Relaxed structures from a DFT study of the gas-phase abstraction ZnCl2 + CH3 → ZnCl + CH3Cl

They can include metastable forms and fragments. Learned potentials proposed many of the starting structures.

A free molecule (1 Cl and 1 Zn atoms, doublet), relaxed in ωB97X-D3(BJ):
2
pbc="F F F"
Zn -0.063 -0.447 -0.979
Cl 0.063 0.447 0.979

The reactants' complex (1 C, 2 Cl, 3 H and 1 Zn atoms, doublet), relaxed in ωB97X-D3(BJ):
7
pbc="F F F"
Zn 0.588 1.2 0.013
Cl -0.911 2.353 0.953
Cl 2.411 0.676 -0.918
C -0.486 -0.968 -0.007
H -1.421 -0.704 0.494
H 0.297 -1.48 0.561
H -0.479 -1.077 -1.096
